Relaxed point defects in GaN (P63mc)

Each is one defect in a periodic cell, named by the atoms that it adds and removes. Nearby atoms may have rearranged, and its site needn't be the most stable one. Unless it was free, the lattice is the bulk crystal's, which may come from another functional.

Ir in place of one Ga atom (Ga35IrN36, atomic moments summing to 1.6 μB), loosely relaxed in HSE06:
72
Lattice="9.5494 0 0 4.7747 8.27 0 0 0 10.3669" pbc="T T T"
Ga 3.182 1.824 0.012
Ir 9.546 1.832 0.001
Ga 7.927 4.615 0.016
Ga 11.129 4.599 0.011
Ga 6.37 7.311 0.018
N 6.398 1.84 1.939
N 4.778 4.593 1.949
N 9.561 7.354 1.949
N 12.753 7.371 1.939
N 3.21 1.837 1.961
N 7.963 4.602 1.966
N 11.156 4.613 1.959
N 6.379 7.345 1.967
N 9.628 1.879 2.056
Ga 1.637 0.91 2.618
Ga 4.802 0.921 2.585
Ga 7.996 0.936 2.584
Ga 3.188 3.676 2.595
Ga 6.373 3.679 2.587
Ga 9.568 3.714 2.618
Ga 4.783 6.432 2.588
Ga 7.972 6.437 2.602
Ga 11.159 6.45 2.584
N 4.789 0.923 4.537
N 7.974 0.927 4.543
N 3.189 3.677 4.549
N 6.373 3.683 4.537
N 4.786 6.431 4.538
N 11.153 6.441 4.537
N 1.619 0.913 4.566
N 9.559 3.699 4.566
N 7.973 6.439 4.55
Ga 3.202 1.84 5.193
Ga 6.374 1.847 5.167
Ga 9.573 1.849 5.169
Ga 4.78 4.595 5.182
Ga 7.959 4.603 5.187
Ga 11.154 4.607 5.192
Ga 6.377 7.346 5.187
Ga 9.563 7.358 5.186
Ga 12.746 7.351 5.166
N 3.181 1.831 7.144
N 6.352 1.843 7.112
N 9.554 1.838 7.131
N 4.764 4.586 7.136
N 7.944 4.595 7.132
N 11.136 4.591 7.143
N 6.362 7.333 7.133
N 9.549 7.348 7.14
N 12.733 7.331 7.111
Ga 7.944 0.907 7.701
Ga 1.591 0.898 7.766
Ga 4.775 0.917 7.776
Ga 3.173 3.667 7.78
Ga 6.359 3.674 7.77
Ga 9.534 3.682 7.768
Ga 4.772 6.423 7.771
Ga 7.956 6.428 7.783
Ga 11.142 6.429 7.776
N 7.897 0.881 9.617
N 1.649 0.826 9.723
N 4.778 0.922 9.731
N 3.16 3.66 9.734
N 6.354 3.679 9.726
N 9.5 3.773 9.721
N 4.773 6.417 9.726
N 7.96 6.432 9.732
N 11.147 6.431 9.729
Ga 6.374 1.842 10.348
Ga 12.74 7.353 10.348
Ga 4.755 4.581 10.363
Ga 9.551 7.35 10.361

Ir in place of one Ga atom (Ga35IrN36, charge -1, atomic moments summing to 0.8 μB), loosely relaxed in HSE06:
72
Lattice="9.5494 0 0 4.7747 8.27 0 0 0 10.3669" pbc="T T T"
Ir 9.552 1.666 0.399
N 3.191 1.837 1.929
N 6.364 1.838 1.928
N 4.778 4.59 1.946
N 11.15 4.616 1.948
N 6.372 7.346 1.944
N 12.735 7.346 1.939
N 9.553 7.354 1.943
N 7.955 4.618 1.952
N 9.551 1.932 2.349
Ga 1.627 0.903 2.598
Ga 4.779 0.925 2.565
Ga 7.927 0.903 2.596
Ga 3.179 3.674 2.575
Ga 6.377 3.675 2.576
Ga 9.552 3.787 2.648
Ga 4.779 6.432 2.573
Ga 7.957 6.443 2.58
Ga 11.15 6.442 2.578
N 4.784 0.924 4.524
N 3.187 3.683 4.532
N 6.378 3.682 4.533
N 4.783 6.433 4.526
N 7.966 6.442 4.535
N 11.149 6.442 4.534
N 1.63 0.911 4.557
N 7.937 0.91 4.554
N 9.558 3.748 4.594
Ga 9.557 1.861 5.093
Ga 3.201 1.845 5.18
Ga 6.365 1.845 5.179
Ga 4.782 4.596 5.172
Ga 7.956 4.615 5.208
Ga 11.158 4.616 5.208
Ga 12.74 7.35 5.176
Ga 6.374 7.35 5.177
Ga 9.557 7.358 5.176
N 3.193 1.837 7.123
N 6.363 1.837 7.123
N 9.552 1.843 7.054
N 4.777 4.584 7.125
N 7.953 4.595 7.145
N 11.151 4.595 7.146
N 6.367 7.334 7.115
N 9.553 7.347 7.13
N 12.737 7.333 7.115
Ga 1.569 0.923 7.724
Ga 7.987 0.922 7.721
Ga 4.778 0.916 7.775
Ga 9.552 3.646 7.789
Ga 3.185 3.67 7.777
Ga 6.371 3.671 7.776
Ga 4.778 6.424 7.764
Ga 7.958 6.431 7.787
Ga 11.147 6.43 7.786
N 1.59 0.891 9.628
N 7.981 0.892 9.629
N 4.783 0.926 9.726
N 3.188 3.672 9.727
N 6.376 3.672 9.726
N 9.552 3.7 9.7
N 4.783 6.408 9.714
N 7.959 6.434 9.732
N 11.157 6.431 9.733
Ga 3.141 1.825 10.33
Ga 6.423 1.826 10.329
Ga 9.557 7.349 10.349
Ga 6.353 7.372 10.34
Ga 12.762 7.37 10.338
Ga 4.782 4.58 10.357
Ga 7.992 4.573 10.352
Ga 11.117 4.567 10.35

Ir in place of one Ga atom (Ga35IrN36, charge -2), relaxed in HSE06:
72
Lattice="9.5494 0 0 4.7747 8.27 0 0 0 10.3669" pbc="T T T"
Ga 6.295 7.42 0.014
Ga 12.81 7.411 0.006
Ir 9.558 1.486 0.488
N 3.191 1.819 1.926
N 6.368 1.82 1.925
N 4.779 4.57 1.944
N 11.153 4.608 1.947
N 9.554 7.343 1.947
N 7.954 4.61 1.951
N 6.391 7.295 1.986
N 12.718 7.294 1.976
N 9.554 1.944 2.386
Ga 1.607 0.873 2.569
Ga 4.78 0.914 2.558
Ga 7.953 0.872 2.562
Ga 3.174 3.658 2.563
Ga 6.384 3.659 2.564
Ga 9.553 3.783 2.627
Ga 4.779 6.412 2.579
Ga 7.969 6.424 2.591
Ga 11.139 6.422 2.589
N 1.629 0.905 4.548
N 4.784 0.917 4.523
N 7.94 0.904 4.544
N 3.188 3.676 4.524
N 6.378 3.674 4.525
N 4.782 6.422 4.534
N 7.973 6.439 4.547
N 11.142 6.439 4.545
N 9.557 3.751 4.589
Ga 9.558 1.861 5.08
Ga 3.197 1.837 5.17
Ga 6.371 1.836 5.169
Ga 4.783 4.586 5.17
Ga 7.956 4.613 5.205
Ga 11.158 4.613 5.204
Ga 6.375 7.348 5.172
Ga 12.739 7.347 5.172
Ga 9.557 7.354 5.193
N 9.551 1.867 7.047
N 3.196 1.841 7.113
N 6.36 1.84 7.114
N 4.778 4.582 7.12
N 7.937 4.61 7.132
N 11.165 4.608 7.133
N 6.362 7.339 7.107
N 9.552 7.349 7.145
N 12.741 7.337 7.107
Ga 1.563 0.932 7.715
Ga 7.993 0.93 7.715
Ga 4.778 0.921 7.78
Ga 3.183 3.673 7.775
Ga 6.373 3.673 7.775
Ga 9.55 3.683 7.795
Ga 4.778 6.425 7.763
Ga 7.946 6.44 7.81
Ga 11.156 6.437 7.808
N 1.597 0.902 9.602
N 7.974 0.899 9.604
N 9.55 3.877 9.648
N 4.784 0.939 9.728
N 3.186 3.678 9.723
N 6.377 3.678 9.722
N 4.781 6.392 9.704
N 7.923 6.482 9.749
N 11.186 6.476 9.748
Ga 3.127 1.83 10.324
Ga 6.44 1.83 10.323
Ga 7.991 4.608 10.343
Ga 11.115 4.6 10.341
Ga 9.554 7.352 10.345
Ga 4.781 4.577 10.352

Ir in place of one Ga atom (Ga35IrN36, charge +4), loosely relaxed in HSE06:
72
Lattice="9.5494 0 0 4.7747 8.27 0 0 0 10.3669" pbc="T T T"
Ga 3.272 1.897 0.049
Ga 6.289 1.897 0.036
Ga 4.788 4.602 0.012
Ga 11.232 4.639 0.047
Ga 7.879 4.651 0.038
Ga 6.381 7.242 0.038
Ga 12.745 7.252 0.036
Ga 9.564 7.357 0.024
N 9.56 1.84 1.808
N 7.955 4.598 1.949
N 6.372 7.343 1.947
N 3.189 1.844 1.964
N 6.367 1.847 1.956
N 4.778 4.594 1.953
N 11.149 4.588 1.963
N 12.741 7.34 1.953
N 9.557 7.353 1.961
Ga 7.847 0.85 2.637
Ga 1.677 0.858 2.62
Ga 4.768 0.9 2.624
Ga 3.2 3.683 2.627
Ga 6.357 3.689 2.624
Ga 9.542 3.774 2.621
Ga 4.783 6.415 2.622
Ga 7.977 6.438 2.618
Ga 11.127 6.431 2.623
N 1.596 0.92 4.532
N 7.963 0.919 4.538
N 9.552 3.676 4.535
N 7.969 6.438 4.548
N 4.784 0.919 4.554
N 3.192 3.68 4.56
N 6.371 3.682 4.557
N 4.785 6.431 4.554
N 11.146 6.435 4.554
Ga 9.557 1.842 5.141
Ga 3.2 1.853 5.175
Ga 6.359 1.857 5.181
Ga 4.781 4.597 5.195
Ga 7.95 4.604 5.177
Ga 11.16 4.601 5.177
Ga 6.373 7.336 5.176
Ga 12.746 7.331 5.179
Ga 9.56 7.354 5.196
N 3.188 1.838 7.145
N 9.546 1.831 7.122
N 4.775 4.591 7.146
N 7.956 4.597 7.141
N 11.146 4.591 7.144
N 6.371 7.343 7.14
N 12.736 7.34 7.15
N 9.556 7.352 7.146
N 6.365 1.842 7.152
Ga 1.601 0.905 7.635
Ga 7.943 0.905 7.624
Ga 9.547 3.685 7.638
Ga 7.971 6.436 7.749
Ga 4.773 0.909 7.759
Ga 3.189 3.678 7.762
Ga 6.362 3.684 7.759
Ga 4.782 6.42 7.758
Ga 11.134 6.43 7.759
N 4.779 0.918 9.728
N 1.561 1.008 9.72
N 9.606 3.603 9.712
N 3.193 3.681 9.726
N 6.381 3.685 9.723
N 4.792 6.442 9.722
N 7.983 6.443 9.717
N 11.143 6.435 9.728
N 7.991 0.943 9.801
Ir 9.548 1.834 10.302

Ir in place of one Ga atom (Ga35IrN36, charge -4), relaxed in HSE06:
72
Lattice="9.5494 0 0 4.7747 8.27 0 0 0 10.3669" pbc="T T T"
Ga 2.962 1.862 0.039
Ga 11.1 4.52 0.003
Ga 12.768 7.414 -0.001
Ga 6.223 7.515 0.043
Ir 10.047 1.547 0.276
N 6.368 1.826 1.963
N 4.779 4.583 1.953
N 7.96 4.582 1.962
N 11.149 4.594 1.98
N 9.564 7.332 1.97
N 12.726 7.33 1.976
N 3.293 1.843 2.062
N 6.405 7.238 2.06
N 9.438 1.888 2.312
Ga 1.569 0.922 2.378
Ga 4.811 0.899 2.607
Ga 7.93 0.9 2.608
Ga 3.19 3.66 2.586
Ga 6.378 3.658 2.581
Ga 9.543 3.69 2.605
Ga 4.779 6.42 2.585
Ga 7.985 6.396 2.603
Ga 11.148 6.417 2.592
N 1.614 0.902 4.519
N 3.185 3.701 4.542
N 4.749 6.412 4.54
N 4.806 0.887 4.565
N 7.911 0.884 4.589
N 6.37 3.667 4.552
N 9.552 3.725 4.587
N 7.995 6.41 4.56
N 11.136 6.429 4.564
Ga 3.196 1.834 5.099
Ga 9.547 1.834 5.065
Ga 6.372 7.335 5.095
Ga 6.359 1.827 5.229
Ga 4.777 4.589 5.196
Ga 7.959 4.595 5.228
Ga 11.144 4.599 5.214
Ga 9.553 7.342 5.236
Ga 12.724 7.338 5.214
N 9.505 1.849 7.031
N 3.216 1.874 7.021
N 6.342 7.277 7.015
N 4.771 4.583 7.136
N 11.139 4.599 7.148
N 12.715 7.33 7.148
N 6.337 1.836 7.161
N 7.933 4.597 7.159
N 9.528 7.351 7.186
Ga 1.576 0.909 7.539
Ga 4.716 0.937 7.849
Ga 7.964 0.924 7.813
Ga 9.537 3.645 7.816
Ga 3.173 3.658 7.777
Ga 6.359 3.666 7.806
Ga 4.773 6.43 7.776
Ga 7.903 6.451 7.848
Ga 11.128 6.425 7.854
N 1.913 0.712 9.286
N 7.858 0.884 9.68
N 3.198 3.704 9.708
N 6.36 3.672 9.748
N 9.524 3.787 9.678
N 4.748 6.395 9.707
N 4.736 0.957 9.789
N 7.903 6.436 9.782
N 11.14 6.426 9.786
Ga 6.378 1.812 10.36
Ga 4.771 4.59 10.356
Ga 7.979 4.589 10.358
Ga 9.511 7.364 10.356

Ir in place of one Ga atom (Ga35IrN36, charge -3, atomic moments summing to 0.8 μB), relaxed in HSE06:
72
Lattice="9.5494 0 0 4.7747 8.27 0 0 0 10.3669" pbc="T T T"
Ga 12.818 7.44 0.015
Ga 6.271 7.459 0.034
Ir 9.599 1.487 0.512
N 3.215 1.824 1.937
N 6.354 1.826 1.932
N 4.78 4.572 1.951
N 7.956 4.608 1.955
N 11.153 4.606 1.955
N 6.399 7.275 2.006
N 9.556 7.339 1.956
N 12.714 7.285 1.984
Ga 1.586 0.895 2.506
Ga 7.972 0.895 2.507
N 9.542 1.953 2.503
Ga 4.784 0.91 2.568
Ga 3.174 3.655 2.565
Ga 6.387 3.657 2.566
Ga 9.553 3.777 2.632
Ga 4.78 6.418 2.582
Ga 7.973 6.418 2.6
Ga 11.141 6.42 2.595
N 1.644 0.891 4.542
N 4.785 0.908 4.531
N 7.923 0.887 4.543
N 3.187 3.677 4.529
N 6.379 3.674 4.53
N 4.78 6.417 4.54
N 9.558 3.763 4.607
N 7.978 6.431 4.557
N 11.139 6.432 4.555
Ga 9.556 1.847 5.025
Ga 3.195 1.83 5.162
Ga 6.374 1.828 5.167
Ga 4.783 4.584 5.174
Ga 7.958 4.609 5.22
Ga 11.157 4.61 5.218
Ga 6.378 7.348 5.165
Ga 9.557 7.35 5.206
Ga 12.735 7.347 5.172
N 9.548 1.855 7.029
N 3.206 1.848 7.101
N 6.352 1.845 7.108
N 4.778 4.582 7.124
N 7.939 4.606 7.148
N 11.163 4.603 7.148
N 6.363 7.327 7.1
N 12.738 7.327 7.108
N 9.551 7.347 7.159
Ga 1.571 0.93 7.701
Ga 7.984 0.927 7.717
Ga 4.777 0.925 7.797
Ga 3.184 3.669 7.782
Ga 6.37 3.669 7.782
Ga 9.55 3.658 7.803
Ga 4.778 6.427 7.768
Ga 7.94 6.44 7.829
Ga 11.158 6.436 7.827
N 1.689 0.882 9.558
N 7.891 0.882 9.58
N 4.782 0.942 9.739
N 3.191 3.683 9.727
N 6.372 3.681 9.727
N 9.548 3.842 9.662
N 4.777 6.395 9.703
N 7.918 6.471 9.765
N 11.181 6.46 9.764
Ga 3.125 1.831 10.333
Ga 6.437 1.828 10.33
Ga 7.992 4.598 10.35
Ga 11.111 4.586 10.35
Ga 9.551 7.353 10.348
Ga 4.781 4.587 10.357
